Relaxed structures: amorphous Ge37As6Se37Te20

A learned potential made each cell by melting and quenching, and DFT then relaxed it at 0 K.

A cell of the glass, with its volume free (6 As, 37 Ge, 37 Se and 20 Te atoms), relaxed in r2SCAN+rVV10:
100
Lattice="14.3692 0 0 0 14.3692 0 0 0 14.3692" pbc="T T T"
Ge 5.067 1.892 0.006
Ge 0.255 5.899 0.14
As 4.569 12.194 0.094
Se 5.352 8.52 0.199
Se 0.329 3.48 0.413
Ge 6.386 5.507 0.404
Se 3.956 5.204 0.472
Se 0.966 12.782 0.508
Se 10.819 3.566 0.718
Se 0.285 9.262 0.713
Se 7.034 2.997 0.894
Ge 7.232 9.607 1.14
Te 10.842 11.036 1.402
Se 9.757 14.335 1.372
Se 11.449 7.003 1.541
Ge 2.994 13.478 1.485
Se 3.593 1.416 1.782
Te 6.567 12.066 1.77
Ge 12.8 3.258 1.869
Ge 12.605 9.082 1.919
Te 1.198 5.954 2.546
Se 13.433 1.081 2.578
Ge 6.516 6.446 2.731
Ge 1.135 8.497 2.843
Ge 11.309 0.216 3.082
Se 7.631 8.527 3.209
Ge 7.155 2.648 3.377
Te 8.558 4.938 3.403
Ge 8.155 0.101 3.495
Te 3.59 9.098 3.805
Se 12.433 4.607 3.886
Ge 9.521 11.775 3.867
As 4.328 6.422 4.015
Se 11.945 12.442 3.956
Te 2.794 12.73 3.959
Se 13.571 9.194 4.097
Se 4.972 3.311 4.377
Ge 5.219 11.797 4.786
Se 10.008 1.173 4.854
Se 9.556 10.111 5.635
Ge 10.084 4.422 5.74
Ge 13.667 3.954 5.831
Se 0.053 1.679 5.942
Te 6.475 13.978 5.971
Te 1.432 5.466 6.115
Se 5.54 6.729 6.087
Ge 5.76 4.368 6.347
Ge 2.146 9.948 6.283
Ge 11.496 13.704 6.668
Se 9.7 6.744 6.753
Se 7.942 3.554 7.096
Se 3.91 11.598 7.063
Se 13.253 8.575 7.207
Ge 9.872 11.788 7.351
Te 13.892 12.424 7.577
Te 3.448 1.148 7.666
Se 12.231 4.156 7.734
Ge 0.724 7.201 7.899
Ge 7.456 12.46 7.874
As 1.036 2.07 8.127
Se 2.738 8.381 8.071
As 5.81 10.545 8.201
Ge 4.61 3.421 8.321
Ge 8.577 5.515 8.474
Ge 11.67 6.505 8.699
Te 10.515 0.718 8.898
Ge 13.085 10.28 8.945
Se 7.02 7.195 9.075
Ge 0.173 0.029 9.278
Se 3.193 4.941 9.438
Te 10.552 10.372 9.496
Se 7.066 13.954 9.687
Se 14.233 6.065 9.862
Se 6.27 3.135 10.036
Te 10.126 4.567 10.302
As 5.144 11.604 10.327
Ge 12.524 0.657 10.523
Se 0.421 10.072 10.589
Ge 3.69 0.961 10.923
Ge 4.9 4.784 11.102
Te 1.769 13.383 11.093
Ge 9.276 13.743 11.073
Se 3.819 9.669 11.214
Ge 6.429 6.691 11.32
Ge 0.08 7.885 11.446
Se 12.726 2.673 11.657
Te 7.358 10.909 11.691
Se 2.13 2.49 12.224
Ge 5.779 8.899 12.227
Te 12.416 13.05 12.238
Se 9.048 1.436 12.371
Se 12.391 8.303 12.564
Te 8.272 5.458 12.685
Te 2.06 6.927 12.837
Ge 4.008 3.626 13.042
Te 5.5 14.123 12.957
Ge 0.221 0.159 13.251
Ge 11.266 1.414 13.548
As 12.199 6.208 13.784
Te 9.294 9.434 13.934

A cell of the glass, with its volume free (6 As, 37 Ge, 37 Se and 20 Te atoms), relaxed in r2SCAN+rVV10:
100
Lattice="14.2797 0 0 0 14.2797 0 0 0 14.2797" pbc="T T T"
Ge 9.155 7.435 0.296
Se 3.879 3.792 0.373
Te 7.466 1.036 0.569
Ge 12.991 2.594 0.613
Ge 13.375 13.447 0.551
Te 8.809 10.271 0.695
Ge 0.826 7.212 0.868
Se 12.256 11.362 0.92
Se 5.549 7.573 1.419
Se 1.317 13.463 1.413
Ge 4.829 0.375 1.591
Se 11.905 0.717 1.656
Se 14.003 3.955 2.255
Ge 0.647 10.938 2.306
Ge 9.846 4.149 2.411
Se 2.373 6.308 2.465
Se 9.94 6.568 2.594
Se 13.675 8.2 2.571
Ge 7.482 2.858 2.699
Se 5.668 12.593 2.771
Ge 11.277 12.171 3.246
Se 4.672 2.217 3.363
Se 2.687 10.202 3.57
Ge 0.271 0.091 3.69
Ge 12.067 3.935 3.706
Ge 7.096 6.142 3.702
Ge 1.55 8.16 3.74
Se 10.534 9.818 3.853
As 8.168 10.175 3.983
Te 8.786 0.936 4.084
Se 13.579 12.049 4.329
Ge 6.948 13.471 4.494
Se 4.812 6.11 4.968
Se 2.215 13.74 5.145
Se 12.252 5.826 5.216
Ge 3.805 1.156 5.258
Se 7.95 8.036 5.315
Se 12.481 2.221 5.408
Te 8.705 4.641 5.39
Se 8.126 11.809 5.772
Se 1.223 7.57 6.012
Ge 5.759 7.631 6.405
Se 5.456 14.035 6.377
Se 4.722 9.765 6.586
Se 3.346 2.971 6.741
Ge 11.377 12.883 6.737
Te 6.554 3.551 6.772
Ge 12.616 4.121 6.829
Ge 2.493 9.164 7.221
Se 11.869 10.432 7.19
Se 1.48 11.353 7.236
Ge 7.422 1.094 7.381
As 1.239 2.301 7.666
Se 0.421 4.543 7.945
Ge 9.115 6.851 8.254
Te 8.648 9.603 8.563
Ge 13.698 10.884 8.602
Te 9.414 13.537 8.632
Te 10.903 3.533 8.676
Te 6.165 6.585 8.782
Te 13.32 13.544 8.779
Te 12.102 7.585 8.942
Ge 2.381 13.01 9.072
Se 4.735 11.939 9.283
As 6.125 1.431 9.566
Te 2.181 8.129 9.57
Ge 6.287 9.1 9.766
As 2.02 2.013 10.026
Ge 11.454 5.526 10.325
Ge 11.229 13.125 10.375
Te 3.556 4.07 10.527
Ge 0.022 9.554 10.735
Te 8.279 2.128 10.849
Se 9.166 6.148 10.756
Ge 5.687 13.603 10.801
Ge 10.019 8.666 10.858
Ge 3.915 10.083 10.911
Te 14.025 2.957 10.954
Te 1.61 11.74 11.352
Se 11.517 11.14 11.673
Se 7.645 12.521 11.804
Se 7.332 8.496 11.982
Se 11.332 0.566 12.06
Se 4.092 6.958 12.469
As 13.599 14.071 12.496
Te 3.863 0.156 12.594
Ge 4.505 2.712 12.557
Ge 12.261 5.68 12.726
Ge 6.906 2.743 12.953
Te 0.545 5.535 13.071
Ge 7.072 10.577 13.055
As 0.436 1.85 13.256
Te 11.648 8.023 13.604
Se 7.428 4.974 13.684
Ge 10.36 12.262 13.666
Se 4.824 10.945 13.78
Te 10.83 3.79 13.973
Ge 4.072 8.686 14.133
Ge 5.241 5.724 14.182
Se 1.764 9.262 14.187

A cell of the glass, with its volume free (6 As, 37 Ge, 37 Se and 20 Te atoms), relaxed in r2SCAN+rVV10:
100
Lattice="14.2771 0 0 0 14.2771 0 0 0 14.2771" pbc="T T T"
Ge 8.883 10.667 0.157
Se 14.036 11.362 0.318
Se 9.66 2.559 0.411
Se 1.539 3.379 0.592
Ge 12.301 6.081 0.64
Ge 5.28 9.279 0.859
Ge 7.311 1.885 0.966
Ge 7.097 4.893 1.115
Se 6.494 11.36 1.335
Ge 10.473 14.133 1.301
Ge 9.849 7.869 1.478
Te 4.501 0.505 1.7
As 2.944 9.224 1.737
Se 12.59 3.97 1.816
Se 10.618 11.503 1.955
Te 4.706 5.589 2.064
Ge 2.265 1.64 2.161
Se 12.208 7.777 2.241
Se 8.165 14.097 2.328
Ge 10.301 3.696 2.395
Ge 0.598 12.042 2.389
Se 0.376 0.183 2.659
Se 2.893 11.423 2.76
Te 8.84 5.734 3.147
Te 1.129 5.946 3.145
Ge 7.332 2.066 3.685
Ge 7.001 10.986 3.7
Ge 9.431 11.276 3.994
Ge 11.187 0.257 4.115
Se 6.484 8.686 4.056
Se 13.494 11.194 4.124
Ge 2.64 2.798 4.328
Ge 4.394 4.531 4.373
Se 9.872 2.445 4.474
Se 10.205 9.117 4.667
Te 2.005 7.949 4.822
Te 0.371 3.953 4.91
Se 5.481 12.239 4.98
Ge 6.059 0.315 5.141
Se 6.308 3.813 5.562
Se 9.786 13.004 5.597
Te 3.418 0.776 5.798
As 8.189 8.355 5.813
Ge 0.564 12.433 5.763
Te 13.078 1.08 5.874
Ge 3.636 6.279 5.959
Te 11.279 5.714 6.235
Se 2.029 10.337 6.787
Se 7.821 10.27 7.159
Se 5.278 7.422 7.308
Ge 10.254 10.857 7.375
Te 7.16 0.668 7.5
Ge 5.101 2.458 7.576
As 9.924 3.94 7.598
Ge 13.995 9.608 7.597
Ge 11.906 2.481 7.796
Se 2.695 4.949 7.765
Se 13.311 12.005 7.766
As 3.016 12.325 7.795
As 13.231 6.072 7.909
Se 13.715 3.85 8.633
Se 10.149 8.287 8.845
Ge 4.591 5.8 8.909
Ge 0.969 12.78 9.121
Se 0.74 0.893 9.238
Se 6.441 4.286 9.316
Se 11.087 0.886 9.382
Se 9.791 12.017 9.56
Ge 11.682 6.677 9.757
Te 3.98 11.39 10.012
Ge 5.882 13.454 10.131
Se 4.205 1.09 10.162
Te 10.129 4.635 10.153
Te 0.604 9.133 10.207
Ge 13.086 0.684 10.615
Ge 9.669 9.911 10.576
Ge 5.768 2.645 10.977
Se 2.114 3.84 11.145
Te 4.163 7.093 11.146
Se 7.858 1.609 11.285
Te 7.197 9.75 11.351
Ge 1.155 11.689 11.388
Ge 6.981 7.068 11.542
Ge 12.903 7.933 11.554
Se 12.909 12.79 11.589
Se 13.035 2.411 12.277
Te 11.387 9.805 12.588
Se 5.57 12.985 12.709
Se 1.736 0.04 12.808
Ge 1.091 2.358 12.761
As 3.34 5.041 12.826
Se 5.264 3.629 13.095
Te 9.502 13.084 13.059
Ge 7.32 0.267 13.27
Te 0.029 6.591 13.299
Te 3.432 9.778 13.402
Se 10.248 6.27 13.795
Ge 13.587 13.729 13.889
Te 6.943 7.349 14.231
Ge 3.502 12.988 14.221

A cell of the glass, with its volume free (6 As, 37 Ge, 37 Se and 20 Te atoms), relaxed in r2SCAN+rVV10:
100
Lattice="14.4233 0 0 0 14.4233 0 0 0 14.4233" pbc="T T T"
Se 7.226 2.873 0.474
Se 4.555 14.153 0.709
Ge 10.078 0.429 0.915
Se 9.046 8.489 0.869
Se 12.842 9.662 0.918
Se 6.146 6.352 1.01
Se 11.722 13.127 1.193
Ge 13.191 3.845 1.295
Te 7.482 11.693 1.523
Ge 13.668 0.105 1.592
Ge 5.248 3.95 1.672
Ge 2.801 12.871 1.824
Ge 4.747 9.321 2.094
Ge 11.032 8.808 2.162
Se 2.763 7.867 2.258
Ge 7.892 7.138 2.491
Se 12.532 2.01 2.621
Se 13.651 5.706 2.733
Se 8.923 0.867 2.887
Ge 6.817 13.826 3.112
Te 9.38 5.13 3.287
Ge 11.512 6.66 3.336
Ge 1.002 13.96 3.324
Se 14.355 11.721 3.406
Se 2.032 2.881 3.531
Se 3.928 11.276 3.483
Ge 8.088 10.808 3.844
Te 6.011 3.071 4.337
As 1.547 8.252 4.262
Te 6.593 8.531 4.305
Te 10.628 10.312 4.257
Ge 1.758 10.704 4.472
Ge 1.509 5.008 4.575
Se 3.897 14.234 4.997
Ge 3.687 2.167 5.054
Se 7.388 12.522 5.234
Se 10.843 13.825 5.667
Ge 3.627 5.775 5.834
Ge 11.692 7.08 5.81
Te 14.313 0.843 6.04
Se 3.173 8.115 6.03
Te 10.826 1.914 6.203
Ge 8.005 4.68 6.58
As 12.908 13.125 6.607
Ge 2.131 13.966 6.626
Se 13.341 8.579 6.699
Te 6.86 2.048 6.878
Se 12.072 4.949 6.868
Te 9.352 7.606 6.869
Te 1.887 11.405 6.991
Ge 3.28 2.708 7.449
Te 1.502 4.595 7.372
Te 5.615 5.85 7.654
Se 5.816 10.248 7.684
Te 9.761 11.092 8.227
Ge 10.569 5.926 8.491
Se 2.932 0.656 8.595
As 5.297 3.419 8.635
Ge 11.02 1.984 8.921
Ge 13.478 8.307 9.121
As 4.075 9.39 9.075
Te 12.648 14.019 9.108
Te 8.759 4.273 9.155
Ge 7.505 10.456 9.346
Se 8.983 0.416 9.359
Se 1.268 7.61 9.699
Se 13.271 10.543 9.906
Ge 10.442 12.821 10.075
Se 3.114 11.311 10.176
Se 7.632 8.317 10.349
Te 11.864 6.786 10.522
Se 6.806 12.414 10.612
Se 3.219 4.632 10.772
Ge 0.777 5.348 10.989
Ge 5.285 8.204 10.988
Se 5.905 1.253 11.507
Ge 8.297 0.975 11.611
Ge 4.802 11.758 11.773
Te 1.74 0.406 12.019
Se 6.51 5.132 11.976
Ge 1.642 8.758 12.011
Se 9.366 3.023 12.166
As 13.965 10.356 12.158
Se 12.547 1.303 12.353
Ge 4.144 6.228 12.362
Ge 11.234 12.383 12.621
Se 10.205 10.159 12.656
Ge 5.776 3.103 12.987
As 12.183 8.846 13.12
Te 5.343 9.693 13.193
Ge 3.411 13.23 13.255
Te 0.687 6.654 13.371
Te 8.701 13.509 13.433
Ge 10.922 2.255 13.812
Ge 0.001 1.098 13.855
Se 3.797 3.554 14.15
Ge 8.056 5.218 14.053
Se 11.418 4.531 14.328
Se 2.07 11.578 14.346
Se 0.655 3.355 14.408

A cell of the glass, with its volume free (6 As, 37 Ge, 37 Se and 20 Te atoms), relaxed in r2SCAN+rVV10:
100
Lattice="14.4315 0 0 0 14.4315 0 0 0 14.4315" pbc="T T T"
Se 2.814 10.365 0.233
Te 13.681 1.523 0.285
Ge 1.686 2.604 0.319
Se 14.052 11.711 0.261
Ge 8.964 4.264 0.449
Se 11.116 8.925 0.502
Ge 9.62 10.76 0.505
Se 11.307 5.249 0.723
Ge 5.064 7.074 0.659
As 3.839 1.592 0.807
Se 4.807 4.707 0.89
Ge 7.449 7.685 1.035
Se 7.445 10.087 1.189
Se 0.908 4.395 1.68
Se 10.357 12.646 1.768
Te 2.987 13.854 1.961
Se 9.619 2.311 2.074
Ge 12.67 12.07 2.109
Ge 11.844 3.391 2.442
Ge 3.058 5.199 2.427
Te 3.259 7.799 2.406
Ge 10.822 6.782 2.729
Se 8.328 6.492 2.87
Se 13.047 9.977 3.167
Se 13.677 13.82 3.328
As 5.361 2.464 3.52
Ge 4.1 0.391 4.103
Te 14.296 6.747 4.207
Se 10.861 4.703 4.507
Te 6.175 9.545 4.532
Te 1.968 11.18 4.545
Te 3.496 3.962 4.649
Se 5.731 13.145 4.801
Se 9.746 10.403 5.111
Te 10.384 0.195 5.182
Ge 12.06 10.652 5.225
Ge 12.536 13.08 5.266
Te 7.184 2.137 5.409
Se 13.905 2.713 5.443
Ge 13.029 4.924 5.541
Ge 4.368 11.171 5.539
Se 2.627 0.652 5.944
Te 1.93 7.318 5.954
Ge 8.909 12.493 6.329
Se 6.272 5.805 6.513
Ge 12.269 1.432 6.655
Ge 6.367 8.203 6.732
Ge 8.55 4.69 6.883
Ge 1.308 9.839 6.857
Ge 6.722 14.342 6.873
Se 13.181 9.57 7.014
Se 13.662 13.96 7.186
Te 9.978 7.132 7.266
Ge 4.424 0.786 7.546
Se 13.201 5.697 7.829
Ge 2.108 4.339 7.856
Se 4.322 8.454 7.95
As 8.307 9.014 8.038
As 4.043 10.862 8.015
Se 11.243 2.427 8.54
Te 10.043 12.306 8.733
Te 6.454 11.479 8.836
Ge 12.617 11.735 8.79
Te 4.339 3.081 8.9
Se 0.741 2.343 8.955
Ge 13.203 3.68 9.085
Ge 5.938 5.404 9.079
Se 8.072 4.107 9.322
Te 3.157 13.848 9.408
Te 2.539 5.967 9.95
Ge 9.484 6.187 9.851
Se 7.664 7.912 10.069
Te 7.446 0.488 10.18
Se 0.326 9.795 10.469
Ge 5.453 13.286 10.511
Ge 0.169 6.571 10.891
As 2.632 9.983 10.961
Te 11.883 7.672 11.203
Ge 11.867 11.309 11.275
Se 13.272 4.229 11.402
Ge 0.347 2.126 11.53
Se 12.234 13.671 11.769
Te 9.269 11.077 12.318
Ge 7.609 1.795 12.475
Se 2.321 3.386 12.518
As 13.312 9.604 12.482
Se 1.685 13.802 12.508
Ge 4.145 1.546 12.596
Se 9.703 2.948 12.65
Se 5.909 3.381 12.601
Ge 2.942 11.739 12.709
Se 5.233 12.448 12.728
Se 4.9 7.694 12.798
Ge 9.983 8.47 12.805
Ge 2.73 8.609 13.006
Se 8.305 6.851 13.346
Ge 13.915 13.703 13.425
Te 0.837 6.948 13.484
Se 7.805 0.21 14.219
Ge 10.208 0.985 14.392

A cell of the glass, with its volume free (6 As, 37 Ge, 37 Se and 20 Te atoms), relaxed in r2SCAN+rVV10:
100
Lattice="14.3762 0 0 0 14.3762 0 0 0 14.3762" pbc="T T T"
Ge 13.452 12.181 0.029
Te 1.606 12.976 0.308
Se 10.114 0.378 0.512
Te 13.336 2.208 0.543
Te 9.583 4.529 0.809
Se 1.845 4.473 0.955
Te 12.502 6.141 1.102
Ge 12.396 14.201 1.117
Ge 0.729 6.59 1.168
Te 4.7 2.392 1.578
Ge 2.037 9.988 1.623
Se 13.099 10.399 1.59
Te 5.258 12.821 1.66
Ge 7.54 2.423 2.112
Se 8.062 8.964 2.213
Se 4.535 9.506 2.248
Ge 3.954 7.045 2.436
Ge 7.223 14.234 2.866
Ge 10.409 4.288 3.306
As 12.911 4.617 3.26
Se 9.076 12.686 3.316
Te 1.429 7.834 3.366
Ge 10.241 8.089 3.368
Ge 13.863 11.554 3.546
Se 1.84 11.677 3.469
Te 12.689 13.875 3.69
Ge 8.042 10.623 3.829
Se 9.844 2.077 4.02
Se 6.646 3.767 4.098
Se 9.141 6.05 4.236
Se 1.941 0.533 4.356
Ge 4.763 2.054 4.47
Se 2.501 4.406 4.52
Se 5.133 7.121 4.73
Ge 3.954 9.466 4.679
Se 12.986 6.348 4.973
Se 6.039 11.083 5.097
Se 6.516 0.285 5.182
Te 13.206 9.98 5.524
Se 9.433 9.533 5.565
Ge 7.995 2.403 5.744
Ge 1.569 2.505 5.681
Se 13.556 2.601 5.858
Ge 11.036 11.57 6.001
Ge 3.651 5.811 6.097
Ge 1.881 13.925 6.582
Ge 13.157 4.788 6.783
Se 2.85 11.828 6.893
Ge 7.424 10.443 7.134
Se 10.78 0.493 7.223
Se 14.053 13.447 7.256
Te 10.643 4.615 7.421
Te 1.878 7.304 7.367
Se 5.13 4.667 7.535
Ge 0.534 11.155 7.649
Te 2.849 1.693 7.787
Se 5.653 8.675 7.861
As 0.933 4.989 8.104
Se 7.684 13.526 8.287
Se 10.922 11.18 8.467
Ge 10.724 2.369 8.67
Se 12.588 7.707 8.741
Ge 9.989 13.302 8.864
Ge 4.986 6.381 9.268
Se 4.669 11.938 9.886
Ge 5.701 9.787 9.953
Se 12.52 2.343 10.231
Se 7.168 5.858 10.228
Te 5.197 1.171 10.27
Te 8.69 2.591 10.266
Ge 14.346 8.219 10.308
Ge 6.543 13.287 10.358
Ge 10.774 7.572 10.523
Se 7.968 10.281 10.515
As 13.737 11.691 10.532
Te 0.29 5.384 10.639
Te 1.718 10.615 11.147
Se 14.375 13.961 11.131
As 2.754 4.45 11.288
Te 10.473 13.833 11.372
Ge 10.814 3.307 11.642
As 4.568 8.489 11.693
Se 11.267 5.582 12.068
Ge 1.973 13.038 12.113
Ge 3.689 0.461 12.225
Ge 6.438 6.916 12.198
Ge 8.08 13.44 12.348
Te 1.85 2.289 12.497
Te 12.646 8.525 12.512
As 12.206 11.182 12.453
Ge 7.501 10.035 12.863
Se 8.331 7.873 13.322
Se 5.169 10.134 13.318
Se 7.287 1.062 13.461
Ge 2.979 5.522 13.514
Se 1.927 7.672 13.719
Te 5.538 5.248 13.983
Se 8.526 11.78 14.034
Ge 10.896 2.521 14.064
Ge 5.114 0.4 14.338
